Relaxed surfaces of CdAsP (I212121)

Miller indices refer to the conventional cell with roughly a = 7.7 Å, b = 7.7 Å, c = 4.5 Å. A slab's termination, or an adsorbate's site, needn't be the most stable one. Unless it was free, the lattice is the bulk crystal's, which may come from another functional.

A (110) slab (12 As, 12 Cd and 12 P atoms), relaxed in r2SCAN:
36
Lattice="4.5953 0 0 0 11.1763 0 0 0 31.1038" pbc="T T F"
Cd 1.753 6.565 7.749
As 1.09 2.191 8.836
P 2.39 0.277 8.957
As 3.557 7.951 8.962
P 4.433 5.776 9.104
Cd 2.808 3.821 9.977
Cd 0.741 9.897 10.102
P 0.055 2.295 10.936
P 2.249 7.894 10.913
As 3.417 0.306 11.059
As 1.147 5.823 11.058
Cd 3.967 7.071 12.743
Cd 1.675 1.476 12.791
As 1.147 8.279 14.441
As 3.439 2.684 14.512
P 4.593 0.667 14.636
P 2.286 6.248 14.565
Cd 0.613 4.483 15.552
Cd 2.908 10.071 15.552
P 2.286 2.717 16.538
P 4.593 8.298 16.468
As 3.439 6.281 16.592
As 1.147 0.686 16.663
Cd 1.675 7.489 18.313
Cd 3.967 1.895 18.36
As 1.147 3.142 20.046
As 3.417 8.659 20.044
P 2.249 1.071 20.19
P 0.055 6.67 20.168
Cd 0.741 10.245 21.002
Cd 2.808 5.144 21.127
P 4.433 3.189 22
As 3.557 1.014 22.141
P 2.39 8.688 22.147
As 1.09 6.774 22.268
Cd 1.753 2.4 23.355
